Relaxed structures: Pm-3m LuPd(110) on Pnma LaYO3(100)

3 cells of LuPd(110) on 1 of LaYO3(100), with [1-11] along [001]; the film is strained by +2.0% and −0.2% in the plane and −0.8% along its normal. The learned potential PET-MAD placed the film on the substrate, for up to three pairs of terminations. DFT then relaxed up to 6 Å on each side of the interface, with the rest of the substrate held and the rest of the film rigid, and the same atoms of each slab alone.

The interface (12 La, 15 Lu, 36 O, 15 Pd and 12 Y atoms), relaxed in r2SCAN+rVV10:
90
Lattice="5.8676 0 0 0 8.4871 0 0 0 43.2" pbc="T T F"
O 5.118 0.135 7.381
O 5.119 4.106 7.383
O 2.282 2.12 7.848
La 5.817 6.365 8.032
Y 3.102 0.098 8.242
Y 3.101 4.144 8.243
La 0.062 2.122 8.335
O 3.574 6.364 8.453
O 1.266 4.877 9.405
O 1.265 7.856 9.402
O 4.008 0.545 10.114
O 4.009 3.692 10.114
O 0.772 2.121 10.792
La 2.799 6.365 10.877
Y 0.029 0.01 11.196
Y 0.031 4.232 11.197
O 5.147 6.366 11.497
La 3.021 2.121 11.557
O 1.808 4.83 12.4
O 1.808 7.901 12.4
O 4.741 0.587 13.081
O 4.741 3.657 13.081
O 2.17 2.122 13.896
La 0.093 6.365 13.957
Y 2.934 0 14.259
Y 2.934 4.244 14.259
La 5.774 2.122 14.561
O 3.697 6.365 14.623
O 1.126 4.83 15.438
O 1.126 7.901 15.438
O 4.06 0.587 16.119
O 4.06 3.657 16.119
O 0.764 2.122 16.933
La 2.841 6.365 16.994
Y 0 0 17.297
Y 0 4.244 17.297
La 3.027 2.122 17.599
O 5.104 6.365 17.66
O 1.808 4.83 18.475
O 1.808 7.901 18.475
O 4.741 0.587 19.156
O 4.741 3.657 19.156
O 2.269 2.128 20.13
La 0.114 6.341 20.087
Y 2.956 8.434 20.311
Y 2.984 4.291 20.372
La 5.772 2.136 20.614
O 3.75 6.37 20.791
O 1.218 4.901 21.641
O 1.148 7.876 21.555
O 4.161 0.498 22.096
O 4.319 3.668 22.074
O 0.644 2.122 22.886
La 2.915 2.091 23.238
La 2.848 6.429 23.236
Y 5.867 0.015 23.364
Y 0.125 4.192 23.502
O 5.202 6.369 24.003
O 2.37 4.295 24.205
O 1.982 0 24.27
Lu 1.621 0.664 26.249
Lu 2.984 3.869 26.185
Lu 5.238 6.474 26.181
Pd 4.507 0.944 26.284
Pd 0.095 3.561 26.454
Pd 2.311 6.49 26.696
Lu 5.197 2.21 28.61
Pd 2.277 2.245 28.664
Pd 4.199 5.032 28.69
Lu 1.227 5.055 28.721
Pd 0.41 7.914 28.664
Lu 3.384 7.881 28.719
Lu 1.321 0.811 31.038
Pd 4.255 0.811 31.038
Pd 0.343 3.64 31.038
Lu 3.277 3.64 31.038
Pd 2.299 6.469 31.038
Lu 5.232 6.469 31.038
Lu 5.233 2.226 33.37
Lu 1.321 5.055 33.37
Lu 3.277 7.884 33.37
Pd 2.301 2.227 33.502
Pd 4.257 5.056 33.502
Pd 0.345 7.885 33.502
Pd 4.254 0.818 35.567
Pd 0.343 3.647 35.567
Pd 2.298 6.476 35.567
Lu 1.325 0.817 35.815
Lu 3.281 3.646 35.815
Lu 5.237 6.475 35.815

The strained slab of Pm-3m LuPd(110) alone (15 Lu and 15 Pd atoms), relaxed in r2SCAN+rVV10:
30
Lattice="5.8676 0 0 0 8.4871 0 0 0 23.04" pbc="T T F"
Lu 1.335 0.862 6.77
Lu 3.291 3.691 6.77
Lu 5.247 6.52 6.77
Pd 4.268 0.862 7.01
Pd 0.356 3.691 7.01
Pd 2.312 6.52 7.01
Pd 2.312 2.275 9.08
Pd 4.268 5.104 9.08
Pd 0.356 7.933 9.08
Lu 5.246 2.275 9.166
Lu 1.334 5.104 9.166
Lu 3.29 7.933 9.166
Lu 1.334 0.86 11.519
Pd 4.268 0.86 11.519
Pd 0.356 3.689 11.519
Lu 3.29 3.689 11.519
Pd 2.312 6.518 11.519
Lu 5.246 6.518 11.519
Lu 5.246 2.275 13.85
Lu 1.334 5.104 13.85
Lu 3.29 7.933 13.85
Pd 2.314 2.275 13.983
Pd 4.27 5.104 13.983
Pd 0.358 7.933 13.983
Pd 4.267 0.866 16.047
Pd 0.356 3.695 16.047
Pd 2.312 6.524 16.047
Lu 1.338 0.866 16.295
Lu 3.294 3.695 16.295
Lu 5.25 6.524 16.295
